Relaxed structures from a DFT study of these cases:
- an O vacancy with added N near the interface of amorphous Al2O3 on amorphous In3GaZn2O8
- an O vacancy near the interface of amorphous Al2O3 on amorphous In3GaZn2O8

They can include metastable forms and reference structures, such as a clean host or a free molecule. Learned potentials proposed many of the starting structures, and made any amorphous part.

A periodic cell (Al52Ga10In30NO157Zn20, charge +3, net moment 2 μB), relaxed in r2SCAN:
270
Lattice="11 0 0 0 11 0 0 0 26.1985" pbc="T T T"
O 0.342 10.121 0.209
In 8.264 3.499 0.304
O 7.528 9.442 0.27
In 2.546 3.78 0.629
O 5.573 7.119 0.632
Zn 6.851 0.173 0.834
Zn 3.527 0.384 0.772
O 9.258 5.137 1.042
Ga 5.736 5.236 1.066
In 3.499 7.467 1.099
In 9.398 9.161 1.121
O 5.969 3.165 1.175
O 1.35 7.771 1.184
O 3.859 5.221 1.438
In 0.116 6.068 1.433
Zn 0.082 2.465 1.588
O 3.275 9.714 1.737
O 9.198 2.344 1.758
O 3.299 2.075 1.917
Zn 1.336 9.743 1.951
O 1.034 4.019 2.291
O 9.427 7.506 2.432
O 5.855 0.113 2.495
O 0.859 0.841 2.58
O 8.865 10.619 2.576
Zn 8.454 5.737 2.711
In 5.323 2.136 2.84
O 6.526 5.622 2.792
O 3.994 7.298 3.166
Zn 4.145 5.215 3.419
Ga 10.342 0.148 3.546
Ga 2.353 1.568 3.461
In 4.331 9.52 3.538
Zn 8.881 2.779 3.584
O 0.585 6.556 3.635
O 0.226 9.475 3.622
O 7.171 2.009 3.969
O 9.444 4.554 4.045
Ga 10.192 7.76 4.133
In 7.288 10.739 4.178
O 3.623 0.458 4.274
O 4.715 3.557 4.268
In 0.655 4.487 4.336
Zn 2.354 7.165 4.264
O 6.161 8.978 4.3
In 6.417 6.925 4.574
O 10.049 1.549 4.667
O 2.664 5.334 4.827
O 1.787 2.608 4.875
O 8.54 7.168 5.05
O 3.001 8.77 5.188
Zn 1.216 9.488 5.324
O 8.874 10.199 5.582
In 6.37 2.91 5.681
O 6.859 5.021 5.73
O 10.868 8.14 5.904
Zn 4.362 0.549 6.053
O 6.445 0.588 6.065
In 3.22 3.873 6.096
In 8.97 5.079 6.079
O 5.186 6.975 6.31
O 0.111 4.856 6.358
In 9.103 1.063 6.513
Zn 1.199 1.596 6.45
O 4.562 2.403 6.68
O 8.213 3.015 6.83
O 1.345 10.685 6.779
In 8.893 8.468 6.863
Zn 0.436 6.615 7.056
In 3.931 8.352 7.104
Zn 5.859 5.512 7.336
O 10.711 1.704 7.6
O 4.338 10.386 7.638
O 2.096 2.9 7.656
O 9.397 6.506 7.672
O 1.845 7.844 7.823
O 7.198 8.851 8.031
O 4.187 4.749 8.118
In 6.442 10.868 8.084
Ga 0.965 9.547 8.153
O 8.362 0.668 8.502
In 3.951 2.63 8.732
O 10.211 9.261 8.735
In 7.788 2.854 8.932
O 6.863 4.882 8.941
O 5.923 1.833 9.02
In 0.346 3.057 8.981
Zn 8.671 5.689 9.249
O 4.386 8.142 9.277
O 9.524 3.959 9.724
Zn 2.416 7.624 9.748
O 1.82 9.765 9.794
In 6.614 8.27 9.941
In 3.948 10.232 9.879
O 3.197 1.191 10.043
In 4.906 5.231 10.059
In 9.226 0.208 10.331
O 1.816 3.692 10.3
Ga 10.201 8.179 10.265
O 6.065 10.302 10.251
O 0.604 7.037 10.444
O 8.571 7.295 10.412
O 10.794 1.528 10.497
Zn 1.404 0.491 10.631
O 4.546 3.353 10.863
Zn 5.958 1.813 11.011
O 7.966 1.86 10.982
O 3.258 6.327 11.035
O 6.098 6.543 11.136
In 1.387 5.373 11.431
Ga 2.908 2.726 11.593
O 9.976 9.564 11.565
In 9.422 3.095 11.892
O 3.713 9.526 12.009
Zn 7.96 6.445 12.118
In 4.59 7.568 12.207
O 1.998 1.267 12.328
O 10.881 4.446 12.564
O 8.006 4.581 12.583
O 6.33 8.672 12.627
O 5.176 1.289 12.684
Zn 5.529 10.42 12.749
O 2.486 4.095 12.914
O 9.936 1.456 13.319
Ga 10.01 8.862 13.322
O 8.729 7.539 13.524
Ga 0.745 1.183 13.637
In 2.439 9.259 13.603
O 0.659 8.041 13.739
O 5.41 4.023 14.012
Al 0.831 4.106 14.006
Zn 3.743 5.11 14.002
O 3.558 7.305 13.964
Al 7.179 4.246 14.067
Ga 5.66 2.139 14.208
O 7.499 2.542 14.499
O 1.208 10.666 14.525
In 7.207 8.613 14.56
O 6.347 10.532 14.618
O 1.06 2.567 14.763
O 9.411 9.871 14.796
O 1.569 5.448 14.855
In 8.95 1.08 15.169
Al 0.826 7.025 15.202
O 7.388 5.534 15.306
N 10.362 4.528 15.416
O 3.194 9.392 15.588
O 5.08 1.596 15.9
O 4.109 5.782 15.914
O 5.714 7.645 15.875
Al 3.778 7.678 15.894
Al 9.035 5.842 16.025
O 10.215 7.196 15.963
Al 6.017 0.082 16.239
Al 1.844 10.396 16.244
Al 9.758 8.936 16.329
O 2.805 3.516 16.447
Al 5.831 5.813 16.371
O 2.051 7.157 16.437
Al 2.481 5.282 16.499
Al 1.143 2.524 16.556
O 0.032 4.218 16.62
O 8.076 8.492 16.635
O 10.219 1.92 16.724
O 7.696 0.388 16.761
O 1.985 1.019 16.872
O 0.299 9.632 16.928
Al 4.375 2.873 16.979
O 5.65 4.142 17.195
O 5.459 9.825 17.338
Al 9.511 3.341 17.549
O 8.734 4.973 17.525
Al 6.527 8.27 17.478
O 6.61 6.376 17.941
O 3.993 7.724 17.896
O 7.83 2.748 17.963
Al 7.125 4.365 18.177
O 2.586 10.146 18.18
O 2.328 5.302 18.288
Al 7.796 1.072 18.387
Al 4.121 9.383 18.392
O 4.108 1.978 18.464
O 1.258 2.632 18.605
Al 2.452 1.045 18.694
Al 0.812 9.561 18.672
Al 2.678 6.949 18.826
O 6.356 0.493 19.218
O 1.283 7.935 19.167
O 6.781 8.534 19.244
O 10.02 3.392 19.271
Al 1.169 4.355 19.259
O 10.135 9.051 19.291
O 9.26 0.771 19.357
O 0.802 0.219 19.486
Al 10.791 1.789 19.525
O 10.987 5.636 19.517
Al 7.166 6.795 19.677
O 7.418 4.712 19.906
Al 10.633 7.378 19.917
Al 4.977 1.499 19.979
Al 9.35 4.979 20.028
O 8.885 6.761 19.988
O 4.486 9.345 20.173
Al 9.409 10.268 20.296
O 3.264 0.836 20.411
O 3.398 6.715 20.45
Al 6.322 9.945 20.362
O 5.825 2.815 20.943
O 1.92 4.215 20.89
O 5.887 6.385 20.861
O 7.918 10.17 21.132
O 0.447 1.9 21.217
Al 6.061 4.634 21.322
Al 4.762 7.736 21.263
O 5.483 0.347 21.448
Al 0.937 0.18 21.452
O 2.017 9.781 21.535
Al 3.728 10.44 21.525
Al 2.943 5.491 21.625
O 0.079 7.398 21.639
O 9.713 4.656 21.742
O 10.39 10.401 21.726
O 6.111 8.748 21.972
Al 1.376 3.043 22.116
O 4.341 4.569 22.218
Al 6.382 1.69 22.274
Al 1.643 8.125 22.39
Al 0.085 5.745 22.574
O 3.578 8.22 22.561
O 8.079 2.131 22.699
Al 7.512 9.467 22.701
O 7.114 4.769 22.827
O 1.869 6.282 22.754
Al 8.666 3.86 22.926
O 2.774 2.38 22.999
O 0.648 4.037 23.304
O 3.9 10.844 23.348
O 0.973 0.43 23.415
Al 10.434 9.974 23.428
Al 4.115 3.401 23.54
O 8.973 8.844 23.482
O 5.543 2.349 23.707
O 6.991 10.957 23.659
Al 2.601 0.855 23.902
O 0.72 8.79 23.872
O 10.1 5.937 24.015
O 4.981 6.386 24.093
Al 8.312 1.194 24.241
Al 6.53 5.711 24.241
Al 4.1 7.847 24.2
Al 5.335 10.725 24.391
Al 9.28 7.367 24.495
O 9.773 0.267 24.559
O 9.247 3.491 24.569
O 7.559 7.057 24.837
O 5.353 9.021 24.821
Al 10.95 4.064 24.914
O 3.985 3.385 25.315
O 2.788 8.033 25.348
Al 0.438 0.69 25.358
O 2.26 0.743 25.58
Al 5.639 2.554 25.627
O 6.56 4.564 25.59
Al 0.998 8.435 25.647
O 7.419 1.722 25.682
O 0.298 2.427 25.823
Al 6.538 8.155 25.828
O 5.13 0.721 25.852
O 10.234 7.825 25.897
O 1.024 5.008 25.985

A periodic cell (Al52Ga10In30NO157Zn20, charge +1), relaxed in r2SCAN:
270
Lattice="11 0 0 0 11 0 0 0 26.1985" pbc="T T T"
O 7.516 9.476 0.247
O 0.299 10.068 0.206
In 8.219 3.51 0.412
In 2.542 3.767 0.649
O 5.533 7.175 0.646
Zn 6.901 0.236 0.806
Zn 3.555 0.353 0.763
O 9.21 5.176 1.016
Ga 5.723 5.284 1.058
In 3.45 7.463 1.091
O 1.296 7.734 1.148
In 9.37 9.102 1.086
O 5.96 3.183 1.166
O 3.846 5.227 1.427
In 0.076 6.026 1.412
Zn 0.041 2.427 1.618
O 9.174 2.236 1.722
O 3.256 9.687 1.732
O 3.288 2.044 1.91
Zn 1.319 9.709 1.947
O 1.024 3.994 2.263
O 5.856 0.11 2.449
O 9.444 7.487 2.421
O 0.861 0.795 2.565
O 8.859 10.509 2.595
Zn 8.455 5.723 2.724
In 5.323 2.12 2.82
O 6.517 5.637 2.777
O 3.939 7.283 3.153
Zn 4.147 5.212 3.422
Ga 10.333 0.098 3.518
Ga 2.345 1.531 3.462
Zn 8.882 2.733 3.545
In 4.309 9.474 3.542
O 0.584 6.522 3.624
O 0.252 9.442 3.637
O 7.164 1.979 3.952
O 9.452 4.513 4.028
Ga 10.208 7.742 4.128
O 4.716 3.543 4.237
O 6.163 8.941 4.239
In 7.288 10.706 4.161
O 3.598 0.404 4.273
In 0.663 4.452 4.321
Zn 2.331 7.139 4.29
O 10.037 1.499 4.628
In 6.442 6.906 4.588
O 2.67 5.307 4.833
O 1.783 2.584 4.865
O 8.563 7.14 5.039
O 2.995 8.734 5.217
Zn 1.216 9.485 5.357
O 8.864 10.159 5.603
In 6.364 2.889 5.653
O 6.878 4.999 5.701
O 10.881 8.103 5.91
Zn 4.366 0.503 6.047
O 6.419 0.515 6.029
In 3.204 3.857 6.13
In 8.985 5.021 6.072
O 0.127 4.834 6.333
O 5.212 6.957 6.306
In 9.143 1.038 6.499
Zn 1.217 1.569 6.481
O 4.571 2.369 6.636
O 8.181 2.973 6.801
O 1.298 10.65 6.841
In 8.914 8.423 6.875
Zn 0.439 6.573 7.06
In 3.931 8.295 7.121
Zn 5.896 5.484 7.331
O 10.67 1.86 7.536
O 4.347 10.336 7.638
O 2.156 2.848 7.69
O 9.404 6.448 7.673
O 1.841 7.775 7.86
O 7.213 8.778 8.042
O 4.222 4.718 8.097
In 6.47 10.796 8.052
Ga 0.972 9.481 8.189
O 8.391 0.593 8.469
In 4.018 2.576 8.705
O 10.225 9.177 8.785
In 7.828 2.805 8.905
O 6.89 4.844 8.946
O 5.977 1.754 8.967
In 0.397 3.02 9.012
Zn 8.691 5.642 9.27
O 4.406 8.074 9.263
O 9.533 3.909 9.761
Zn 2.388 7.548 9.791
O 1.843 9.695 9.819
In 3.974 10.163 9.875
O 3.247 1.138 10.034
In 4.911 5.208 10.05
In 6.61 8.203 9.956
O 6.095 10.243 10.25
In 9.271 0.143 10.282
Ga 10.223 8.096 10.329
O 1.814 3.668 10.359
O 8.574 7.234 10.448
O 10.848 1.442 10.467
Zn 1.461 0.44 10.646
O 0.611 6.945 10.568
O 4.634 3.284 10.765
Zn 6.009 1.737 10.968
O 8.008 1.796 10.957
O 3.274 6.299 11.041
O 6.088 6.501 11.18
Ga 3 2.672 11.549
In 1.474 5.291 11.637
O 9.956 9.534 11.564
In 9.408 3.063 11.889
O 3.74 9.502 11.988
Zn 7.946 6.409 12.169
O 2.092 1.216 12.332
In 4.554 7.486 12.291
O 10.858 4.383 12.643
O 5.272 1.248 12.674
O 8.033 4.557 12.69
O 6.298 8.613 12.678
Zn 5.525 10.366 12.72
O 2.743 4.027 12.817
O 10.011 1.48 13.325
Ga 9.987 8.895 13.331
O 8.718 7.559 13.538
Ga 0.833 1.284 13.622
In 2.458 9.361 13.613
O 0.644 8.138 13.73
O 3.459 7.488 13.997
Ga 5.829 1.983 14.237
O 5.532 3.865 14.159
Al 7.274 4.185 14.208
Al 0.317 4.162 14.307
Zn 3.741 4.579 14.261
O 7.636 2.464 14.542
O 1.23 10.757 14.545
In 7.197 8.618 14.581
O 6.341 10.549 14.646
O 1.42 5.45 14.741
O 1.026 2.655 14.789
O 9.408 9.899 14.819
Al 0.804 7.063 15.134
In 9.115 1.094 15.235
O 7.42 5.497 15.446
O 3.188 9.442 15.649
N 10.059 4.398 15.67
O 4.059 5.778 15.848
Al 3.727 7.691 15.848
O 5.693 7.639 15.88
O 5.165 1.585 15.951
O 10.23 7.25 15.977
Al 9.05 5.917 16.199
Al 6.084 0.077 16.295
O 2.881 3.553 16.345
Al 9.761 8.969 16.349
Al 1.857 10.455 16.252
Al 5.779 5.825 16.389
O 2.009 7.144 16.389
Al 2.354 5.296 16.462
Al 1.185 2.552 16.588
O 8.077 8.468 16.646
O 0.249 4.313 16.745
O 7.776 0.389 16.785
O 10.35 1.904 16.832
O 2.086 1.073 16.852
O 0.3 9.703 16.924
Al 4.419 2.885 16.971
O 5.649 4.176 17.232
Al 9.607 3.472 17.399
O 5.478 9.82 17.36
Al 6.518 8.262 17.488
O 8.81 5.148 17.79
O 7.92 2.852 17.855
O 3.945 7.724 17.872
O 6.571 6.404 17.964
Al 7.147 4.429 18.185
O 2.586 10.198 18.197
O 2.308 5.303 18.268
Al 7.839 1.183 18.36
Al 4.095 9.382 18.359
O 4.138 2.035 18.47
O 1.355 2.637 18.608
Al 2.494 1.099 18.692
Al 0.815 9.614 18.661
Al 2.635 6.949 18.814
O 6.386 0.588 19.168
O 10.156 3.477 19.174
Al 1.069 4.378 19.21
O 1.276 7.995 19.157
O 6.759 8.559 19.249
O 10.113 9.117 19.253
O 9.261 0.863 19.368
Al 10.82 1.832 19.447
O 0.794 0.248 19.475
O 10.99 5.755 19.481
Al 7.139 6.83 19.71
O 7.381 4.748 19.922
Al 9.342 5.056 19.874
Al 10.602 7.455 19.905
Al 5.005 1.566 19.983
O 8.855 6.838 20.013
O 4.468 9.382 20.146
Al 6.309 10.002 20.315
Al 9.399 10.34 20.267
O 3.264 0.905 20.406
O 3.361 6.75 20.442
O 1.845 4.269 20.873
O 5.855 6.424 20.884
O 5.83 2.85 20.982
O 7.902 10.219 21.087
O 0.431 1.929 21.18
Al 6.06 4.662 21.339
Al 4.732 7.782 21.253
Al 0.921 0.218 21.428
O 5.488 0.389 21.391
O 2.019 9.828 21.521
Al 3.73 10.508 21.481
O 9.742 4.67 21.59
Al 2.891 5.523 21.609
O 0.043 7.48 21.625
O 10.374 10.435 21.704
O 6.076 8.811 21.964
Al 1.322 3.087 22.09
O 4.298 4.612 22.215
Al 6.437 1.694 22.316
Al 1.614 8.165 22.37
Al 0 5.779 22.488
O 3.538 8.215 22.559
O 8.104 2.295 22.681
O 1.783 6.297 22.736
Al 7.469 9.577 22.674
O 7.107 4.862 22.843
O 2.717 2.437 23.014
Al 8.748 4.101 22.951
O 0.546 4.044 23.297
O 3.905 10.901 23.297
O 0.962 0.46 23.389
Al 10.384 10.016 23.404
Al 4.088 3.434 23.529
O 8.913 8.914 23.464
O 6.945 0.089 23.566
O 5.524 2.405 23.699
O 9.742 5.894 23.761
Al 2.59 0.875 23.874
O 0.683 8.832 23.85
O 4.919 6.409 24.138
Al 4.068 7.888 24.199
Al 8.497 1.53 24.261
Al 6.483 5.761 24.254
Al 9.175 7.39 24.415
Al 5.338 10.791 24.354
O 9.78 0.331 24.549
O 9.275 3.361 24.589
O 7.479 7.126 24.837
O 5.311 9.084 24.81
Al 0.01 3.852 24.948
O 3.958 3.397 25.312
O 2.744 8.043 25.334
Al 0.465 0.609 25.358
O 2.282 0.615 25.546
Al 5.632 2.583 25.605
O 6.55 4.61 25.599
Al 0.953 8.413 25.614
O 7.409 1.781 25.658
O 5.129 0.758 25.833
O 10.2 7.768 25.795
Al 6.481 8.218 25.831
O 0.39 2.332 25.85
O 0.972 4.951 25.948

A periodic cell (Al52Ga10In30NO157Zn20, charge +2, net moment 1 μB), relaxed in HSE06:
270
Lattice="11 0 0 0 11 0 0 0 26.1985" pbc="T T T"
O 0.3 10.052 0.209
O 7.52 9.463 0.256
In 8.225 3.505 0.424
O 5.524 7.177 0.622
In 2.569 3.772 0.669
Zn 6.905 0.218 0.821
Zn 3.562 0.351 0.77
O 9.227 5.16 1.029
Ga 5.733 5.3 1.06
In 3.456 7.47 1.092
O 1.305 7.706 1.136
In 9.365 9.088 1.094
O 5.982 3.182 1.168
O 3.864 5.227 1.429
In 0.087 6.008 1.413
Zn 0.052 2.427 1.622
O 9.182 2.252 1.734
O 3.256 9.684 1.746
O 3.299 2.045 1.917
Zn 1.318 9.699 1.946
O 1.036 3.995 2.275
O 9.456 7.484 2.416
O 5.861 0.128 2.464
O 0.862 0.796 2.577
O 8.856 10.498 2.6
Zn 8.457 5.727 2.724
In 5.341 2.13 2.815
O 6.514 5.671 2.782
O 3.94 7.285 3.143
Zn 4.152 5.203 3.423
Ga 10.328 0.1 3.513
Ga 2.353 1.525 3.46
Zn 8.888 2.722 3.561
O 0.585 6.518 3.622
O 0.246 9.445 3.631
In 4.296 9.473 3.551
O 7.16 1.982 3.971
O 9.445 4.512 4.037
Ga 10.213 7.742 4.115
O 4.718 3.524 4.238
O 6.145 8.961 4.247
In 7.279 10.715 4.169
O 3.588 0.396 4.287
In 0.653 4.463 4.321
Zn 2.343 7.121 4.281
O 10.028 1.479 4.645
In 6.441 6.932 4.601
O 2.675 5.29 4.839
O 1.775 2.584 4.853
O 8.552 7.154 5.024
O 2.995 8.722 5.208
Zn 1.219 9.479 5.348
O 8.831 10.181 5.618
In 6.363 2.903 5.654
O 6.865 5.009 5.711
O 10.863 8.116 5.895
Zn 4.378 0.532 6.05
O 6.43 0.552 6.056
In 3.184 3.812 6.096
In 8.971 5.041 6.056
O 0.105 4.852 6.32
O 5.23 6.995 6.33
In 9.101 1.051 6.509
Zn 1.188 1.563 6.457
O 4.578 2.398 6.663
O 8.166 2.988 6.821
In 8.903 8.44 6.846
O 1.337 10.652 6.819
Zn 0.42 6.596 7.044
In 3.928 8.327 7.104
Zn 5.865 5.481 7.329
O 10.655 1.807 7.537
O 9.375 6.469 7.648
O 4.36 10.353 7.64
O 2.133 2.856 7.677
O 1.847 7.807 7.833
O 7.22 8.836 8.013
O 4.212 4.721 8.143
In 6.459 10.845 8.07
Ga 0.976 9.508 8.17
O 8.359 0.643 8.517
In 3.975 2.61 8.722
O 10.227 9.219 8.744
In 7.8 2.833 8.918
O 5.936 1.812 9.031
In 0.358 3 8.978
O 6.876 4.853 8.962
Zn 8.679 5.658 9.245
O 4.385 8.12 9.266
O 9.535 3.925 9.743
Zn 2.411 7.61 9.756
O 1.853 9.734 9.8
In 6.597 8.226 9.874
In 3.97 10.213 9.859
O 3.237 1.169 10.045
In 4.912 5.215 10.056
O 6.07 10.238 10.244
In 9.233 0.211 10.331
O 1.783 3.686 10.314
Ga 10.185 8.167 10.279
O 8.561 7.275 10.41
O 10.832 1.462 10.468
O 0.594 7.036 10.486
Zn 1.456 0.468 10.64
O 4.538 3.353 10.875
Zn 5.963 1.821 11.014
O 7.989 1.858 10.992
O 3.254 6.312 11.04
O 6.074 6.561 11.119
In 1.376 5.366 11.428
Ga 2.895 2.751 11.584
O 9.948 9.555 11.573
In 9.408 3.122 11.896
O 3.702 9.517 12.027
Zn 7.932 6.477 12.129
In 4.571 7.568 12.199
O 2.014 1.293 12.331
O 10.882 4.443 12.576
O 8.005 4.604 12.611
O 5.239 1.277 12.703
O 6.288 8.633 12.705
Zn 5.53 10.4 12.77
O 2.48 4.115 12.917
O 9.962 1.489 13.335
Ga 10.004 8.871 13.334
O 8.717 7.563 13.545
Ga 0.771 1.206 13.644
In 2.448 9.245 13.627
O 0.657 8.061 13.768
O 5.424 4.018 14.037
Al 0.838 4.122 14.013
Zn 3.745 5.103 14.021
O 3.564 7.3 13.974
Al 7.189 4.251 14.092
Ga 5.689 2.135 14.225
O 7.52 2.552 14.517
O 1.251 10.688 14.525
In 7.197 8.616 14.588
O 6.366 10.538 14.647
O 1.078 2.588 14.774
O 9.435 9.894 14.808
O 1.575 5.456 14.872
In 8.974 1.097 15.173
Al 0.831 7.033 15.219
O 7.399 5.532 15.334
N 10.374 4.544 15.437
O 3.195 9.383 15.601
O 5.105 1.605 15.918
O 4.115 5.784 15.933
O 5.718 7.64 15.896
Al 3.78 7.672 15.905
Al 9.045 5.854 16.042
O 10.217 7.209 15.974
Al 1.859 10.408 16.248
Al 6.044 0.093 16.263
Al 9.765 8.951 16.329
Al 5.835 5.817 16.389
O 2.824 3.526 16.458
Al 2.485 5.288 16.517
O 2.055 7.154 16.453
Al 1.165 2.535 16.564
O 0.039 4.233 16.613
O 8.081 8.509 16.639
O 10.235 1.939 16.719
O 7.721 0.416 16.768
O 2.005 1.031 16.875
O 0.311 9.644 16.925
Al 4.392 2.881 16.993
O 5.666 4.149 17.208
O 5.469 9.827 17.342
Al 9.532 3.355 17.546
O 8.757 4.992 17.548
Al 6.534 8.271 17.487
O 6.622 6.38 17.949
O 3.989 7.725 17.906
O 7.858 2.776 17.975
Al 7.139 4.387 18.185
O 2.597 10.163 18.177
O 2.321 5.306 18.303
Al 7.812 1.1 18.391
Al 4.124 9.386 18.387
O 4.126 1.998 18.479
O 1.284 2.639 18.604
Al 2.473 1.064 18.699
Al 0.824 9.582 18.669
Al 2.669 6.955 18.835
O 6.366 0.52 19.195
O 10.082 3.421 19.247
O 1.288 7.96 19.169
O 6.764 8.533 19.248
O 9.281 0.799 19.348
Al 1.134 4.367 19.262
O 10.14 9.076 19.274
O 0.815 0.231 19.483
Al 10.816 1.801 19.521
O 10.978 5.681 19.462
Al 7.158 6.8 19.694
O 7.423 4.741 19.909
Al 10.629 7.404 19.901
Al 5.002 1.529 20.001
Al 9.354 5.01 19.979
O 8.881 6.787 19.976
O 4.479 9.362 20.164
Al 6.314 9.967 20.345
Al 9.418 10.293 20.281
O 3.267 0.868 20.41
O 3.382 6.727 20.463
O 1.874 4.253 20.91
O 5.877 6.394 20.875
O 5.846 2.831 20.979
O 7.917 10.196 21.093
O 0.462 1.908 21.209
Al 4.758 7.756 21.268
O 5.492 0.375 21.416
Al 6.072 4.641 21.358
Al 0.945 0.19 21.457
O 2.029 9.797 21.526
Al 3.738 10.476 21.503
Al 2.919 5.515 21.648
O 0.072 7.418 21.62
O 9.77 4.643 21.653
O 10.39 10.42 21.712
O 6.101 8.792 21.957
Al 1.343 3.07 22.128
O 4.319 4.587 22.234
Al 6.45 1.681 22.33
Al 1.627 8.143 22.381
Al 0.03 5.759 22.544
O 3.556 8.211 22.559
O 8.111 2.293 22.703
Al 7.481 9.569 22.686
O 1.811 6.285 22.77
O 7.12 4.855 22.855
O 2.733 2.42 23.037
Al 8.754 4.093 23.001
O 0.574 4.035 23.327
O 3.912 10.886 23.307
O 0.982 0.438 23.39
Al 10.394 10 23.413
O 8.924 8.903 23.464
O 6.96 0.081 23.567
Al 4.107 3.412 23.55
O 5.535 2.382 23.712
O 9.753 5.887 23.788
O 0.685 8.808 23.849
Al 2.602 0.856 23.89
O 4.936 6.419 24.111
Al 4.081 7.893 24.204
Al 8.509 1.521 24.275
Al 6.489 5.763 24.262
Al 9.184 7.386 24.427
Al 5.352 10.797 24.355
O 9.795 0.322 24.543
O 9.293 3.349 24.61
O 7.486 7.129 24.833
O 5.329 9.088 24.798
Al 0.029 3.821 24.973
O 3.977 3.385 25.328
O 2.757 8.047 25.338
Al 0.473 0.587 25.369
O 2.285 0.593 25.553
Al 5.646 2.567 25.62
O 6.565 4.626 25.615
Al 0.958 8.403 25.62
O 7.421 1.778 25.665
O 5.142 0.748 25.841
O 10.202 7.775 25.8
Al 6.487 8.217 25.823
O 0.392 2.301 25.858
O 0.99 4.914 25.969
